Relaxed structures: Fm-3m VN(100) on I4/mmm Na4OI2(001)

5 cells of VN(100) on 2 of Na4OI2(001), with [031] along [1-10]; the film is strained by +0.4% and +0.4% in the plane and +0.0% along its normal. The learned potential PET-MAD placed the film on the substrate, for up to three pairs of terminations. DFT then relaxed up to 6 Å on each side of the interface, with the rest of the substrate held and the rest of the film rigid, and the same atoms of each slab alone.

The interface (12 I, 30 N, 24 Na, 6 O and 30 V atoms), relaxed in r2SCAN+rVV10:
102
Lattice="4.6013 4.6013 0 -4.6013 4.6013 0 0 0 48" pbc="T T F"
I 2.298 2.3 7.026
I 2.298 6.901 7.026
Na -4.6 4.6 7.223
Na 0.001 4.6 7.223
Na -2.294 4.606 9.449
Na 2.307 4.606 9.449
Na -0.006 2.302 9.453
O -4.597 4.604 9.457
O 0.004 4.604 9.457
Na -0.006 6.904 9.453
Na 0 0 11.703
Na 0 4.601 11.703
I -2.301 2.301 11.851
I 2.301 2.301 11.851
I 0 0 14.92
I 0 4.601 14.92
Na -2.301 2.301 15.068
Na 2.301 2.301 15.068
O -2.301 2.301 17.323
Na 0 2.301 17.323
O 2.301 2.301 17.323
Na -2.301 4.601 17.323
Na 2.301 4.601 17.323
Na 0 6.902 17.323
Na -2.301 2.301 19.579
Na 2.301 2.301 19.579
I 0 0 19.727
I 0 4.601 19.727
I -2.301 2.301 22.796
I 2.301 2.301 22.796
Na 0 0 22.944
Na 0 4.601 22.944
Na 0.004 2.295 25.191
Na -2.298 4.597 25.204
O 0.01 4.591 25.218
Na 2.3 4.586 25.195
O 4.593 4.596 25.201
Na -0.003 6.892 25.209
Na -0.013 0.02 27.451
Na 0.01 4.546 27.504
I -2.292 6.843 27.532
I -2.308 2.342 27.623
N -0.216 3.856 30.558
N -3.027 4.716 30.612
N 3.453 5.635 30.582
N 0.642 6.615 30.706
V -2.005 2.805 30.812
N 2.519 2.922 30.78
V 0.684 1.972 30.886
V 1.607 4.826 30.92
V -1.314 5.648 30.879
V -0.207 8.517 30.927
V -0.384 3.84 32.621
V -2.956 4.944 32.688
V 3.269 5.733 32.699
V 0.832 6.542 32.702
N 0.548 2.045 32.787
V 2.46 2.763 32.806
N -2.143 3.023 32.785
N 1.553 4.655 32.827
N -1.076 5.699 32.821
N -0.241 8.482 32.783
N -0.263 3.781 34.798
N -2.957 4.816 34.788
N 3.397 5.712 34.807
N 0.648 6.63 34.811
V 0.709 2.005 34.855
N 2.55 2.934 34.855
V -2.211 2.959 34.931
V 1.549 4.747 34.889
V -1.022 5.585 34.938
V -0.172 8.547 34.901
N 0.661 2.008 36.871
N -2.1 2.929 36.871
V 2.502 2.929 36.871
V -0.259 3.849 36.871
V -3.02 4.769 36.871
N 1.581 4.769 36.871
N -1.179 5.689 36.871
V 3.422 5.689 36.871
V 0.661 6.61 36.871
N -0.259 8.45 36.871
N 2.508 2.929 38.903
N -0.253 3.849 38.903
N -3.013 4.769 38.903
N 3.428 5.69 38.903
N 0.668 6.61 38.903
V 0.666 2.009 39.008
V -2.095 2.929 39.008
V 1.586 4.77 39.008
V -1.175 5.69 39.008
V -0.254 8.451 39.008
V 2.501 2.927 40.81
V -0.26 3.847 40.81
V -3.021 4.767 40.81
V 3.421 5.688 40.81
V 0.661 6.608 40.81
N 0.666 2.008 41.054
N -2.095 2.928 41.054
N 1.586 4.769 41.054
N -1.174 5.689 41.054
N -0.254 8.45 41.054

The strained slab of Fm-3m VN(100) alone (30 N and 30 V atoms), relaxed in r2SCAN+rVV10:
60
Lattice="4.6013 4.6013 0 -4.6013 4.6013 0 0 0 24" pbc="T T F"
N -0.23 3.21 6.743
N -3 4.2 6.757
N 3.372 5.098 6.774
N 0.661 6.041 6.834
N -2.083 6.922 6.891
V 0.606 1.315 7.023
V -2.099 2.415 7.048
V 1.533 4.18 7.058
V -1.092 5.029 7.076
V -0.241 7.889 7.076
V -0.246 3.322 8.846
V 3.515 5.038 8.837
N 0.672 1.454 8.926
N -2.087 2.32 8.943
V -3.095 4.17 8.856
V 0.62 5.919 8.945
V -2.099 7.025 8.888
N 1.615 4.203 8.994
N -1.256 5.103 8.992
N -0.235 7.794 9.014
N -0.153 3.241 10.957
N -3.113 4.167 10.972
N 3.409 5.177 10.959
N 0.656 6.002 11.033
N -2.121 6.816 10.993
V 0.605 1.381 11.086
V -2.036 2.51 11.075
V 1.783 4.108 11.094
V -1.211 4.899 11.072
V -0.443 7.881 11.086
N 0.657 1.396 13.034
N -2.104 2.316 13.034
V -0.263 3.236 13.034
V -3.024 4.157 13.034
N 1.577 4.157 13.034
N -1.184 5.077 13.034
V 3.418 5.077 13.034
V 0.657 5.997 13.034
V -2.104 6.918 13.034
N -0.263 7.838 13.034
N -0.257 3.237 15.066
N -3.018 4.157 15.066
N 3.424 5.077 15.066
N 0.663 5.998 15.066
N -2.098 6.918 15.066
V 0.662 1.397 15.17
V -2.099 2.317 15.17
V 1.582 4.158 15.17
V -1.179 5.078 15.17
V -0.259 7.839 15.17
V -0.264 3.235 16.973
V -3.025 4.155 16.973
V 3.417 5.075 16.973
V 0.656 5.995 16.973
V -2.105 6.916 16.973
N 0.662 1.396 17.217
N -2.099 2.316 17.217
N 1.582 4.157 17.217
N -1.179 5.077 17.217
N -0.258 7.838 17.217
